Relaxed surfaces of PtCo3 (P21/m)

Miller indices refer to the conventional cell with roughly a = 4.5 Å, b = 2.6 Å, c = 8.3 Å, beta = 90.3°. A slab's termination, or an adsorbate's site, needn't be the most stable one. Unless it was free, the lattice is the bulk crystal's, which may come from another functional.

A (001) slab (12 Co and 4 Pt atoms, net moment 22.9 μB), relaxed in RPBE:
16
Lattice="2.6524 0 0 0 4.5132 0 0 0 28.8803" pbc="T T F"
Pt 0.663 0.335 7.111
Co 1.989 2.595 7.251
Co 0.663 1.871 9.226
Co 1.989 4.083 9.238
Co 0.663 0.352 11.182
Co 1.989 2.55 11.214
Co 0.663 1.852 13.326
Pt 1.989 4.099 13.281
Pt 0.663 0.414 15.6
Co 1.989 2.661 15.554
Co 0.663 1.963 17.667
Co 1.989 4.161 17.699
Co 0.663 0.43 19.643
Co 1.989 2.643 19.655
Co 0.663 1.918 21.629
Pt 1.989 4.178 21.769

A (001) slab with O added as an adsorbate (48 Co, 1 O and 16 Pt atoms, net moment 91.8 μB), relaxed in RPBE with the first 32 atoms held:
65
Lattice="5.3048 4.5132 0 -5.3048 4.5132 0 0 0 28.8803" pbc="T T F"
Pt -4.642 4.848 5.861
Pt -1.989 4.848 5.861
Pt 0.663 4.848 5.861
Pt 3.315 4.848 5.861
Co -0.663 2.595 6.001
Co 1.989 2.595 6.001
Co -0.663 7.109 6.001
Co 1.989 7.109 6.001
Co -1.989 1.871 7.976
Co 0.663 1.871 7.976
Co -3.315 4.083 7.988
Co -0.663 4.083 7.988
Co 1.989 4.083 7.988
Co 4.642 4.083 7.988
Co -1.989 6.384 7.976
Co 0.663 6.384 7.976
Co -4.642 4.865 9.932
Co -1.989 4.865 9.932
Co 0.663 4.865 9.932
Co 3.315 4.865 9.932
Co -0.663 2.55 9.964
Co 1.989 2.55 9.964
Co -0.663 7.063 9.964
Co 1.989 7.063 9.964
Pt -3.315 4.099 12.031
Pt -0.663 4.099 12.031
Pt 1.989 4.099 12.031
Pt 4.642 4.099 12.031
Co -1.989 1.852 12.076
Co 0.663 1.852 12.076
Co -1.989 6.365 12.076
Co 0.663 6.365 12.076
Co -0.663 2.659 14.299
Co 1.989 2.66 14.298
Co -0.663 7.172 14.297
Co 1.99 7.173 14.298
Pt -4.642 4.925 14.351
Pt -1.991 4.924 14.351
Pt 0.664 4.924 14.351
Pt 3.315 4.925 14.351
Co -1.986 1.965 16.417
Co 0.66 1.965 16.417
Co -0.663 4.161 16.444
Co 4.642 4.162 16.448
Co -1.995 6.476 16.414
Co 0.669 6.476 16.414
Co -3.319 4.162 16.456
Co 1.993 4.162 16.456
Co 1.967 2.637 18.404
Co -0.663 2.663 18.39
Co -1.969 4.943 18.395
Co 0.643 4.943 18.395
Co -4.662 4.967 18.403
Co 3.336 4.967 18.403
Co 2.011 7.15 18.404
Co -0.663 7.15 18.383
Co -2.01 6.422 20.358
Co 0.684 6.422 20.358
Co -2.033 1.888 20.497
Co 0.707 1.888 20.497
Pt 4.642 4.102 20.492
Pt -3.333 4.183 20.486
Pt 2.007 4.183 20.486
Pt -0.663 4.264 20.591
O -0.663 2.454 21.655

A (001) slab with O added as an adsorbate (48 Co, 1 O and 16 Pt atoms, net moment 91.8 μB), relaxed in RPBE with the first 32 atoms held:
65
Lattice="5.3048 4.5132 0 -5.3048 4.5132 0 0 0 28.8803" pbc="T T F"
Pt -4.642 4.848 5.861
Pt -1.989 4.848 5.861
Pt 0.663 4.848 5.861
Pt 3.315 4.848 5.861
Co -0.663 2.595 6.001
Co 1.989 2.595 6.001
Co -0.663 7.109 6.001
Co 1.989 7.109 6.001
Co -1.989 1.871 7.976
Co 0.663 1.871 7.976
Co -3.315 4.083 7.988
Co -0.663 4.083 7.988
Co 1.989 4.083 7.988
Co 4.642 4.083 7.988
Co -1.989 6.384 7.976
Co 0.663 6.384 7.976
Co -4.642 4.865 9.932
Co -1.989 4.865 9.932
Co 0.663 4.865 9.932
Co 3.315 4.865 9.932
Co -0.663 2.55 9.964
Co 1.989 2.55 9.964
Co -0.663 7.063 9.964
Co 1.989 7.063 9.964
Pt -3.315 4.099 12.031
Pt -0.663 4.099 12.031
Pt 1.989 4.099 12.031
Pt 4.642 4.099 12.031
Co -1.989 1.852 12.076
Co 0.663 1.852 12.076
Co -1.989 6.365 12.076
Co 0.663 6.365 12.076
Co -0.663 2.652 14.3
Co 1.987 2.653 14.301
Co -0.663 7.166 14.296
Co 1.992 7.166 14.301
Pt -4.643 4.919 14.35
Pt -1.989 4.918 14.354
Pt 0.663 4.918 14.354
Pt 3.316 4.919 14.35
Co -1.99 1.944 16.429
Co 0.664 1.944 16.429
Co -3.326 4.149 16.448
Co -0.663 4.132 16.449
Co 2 4.149 16.448
Co -1.988 6.468 16.414
Co 0.662 6.468 16.414
Co 4.642 4.151 16.456
Co -0.663 2.622 18.425
Co 1.98 2.631 18.391
Co -4.657 4.933 18.408
Co -1.997 4.939 18.37
Co 0.671 4.939 18.37
Co 3.331 4.933 18.408
Co 1.998 7.144 18.391
Co -0.663 7.155 18.405
Co -2.025 6.419 20.347
Co 0.699 6.419 20.347
Co -2.014 1.91 20.517
Co 0.688 1.91 20.517
Pt -3.293 4.15 20.489
Pt -0.663 4.231 20.482
Pt 1.967 4.15 20.489
Pt 4.642 4.049 20.6
O -0.663 1.365 21.69
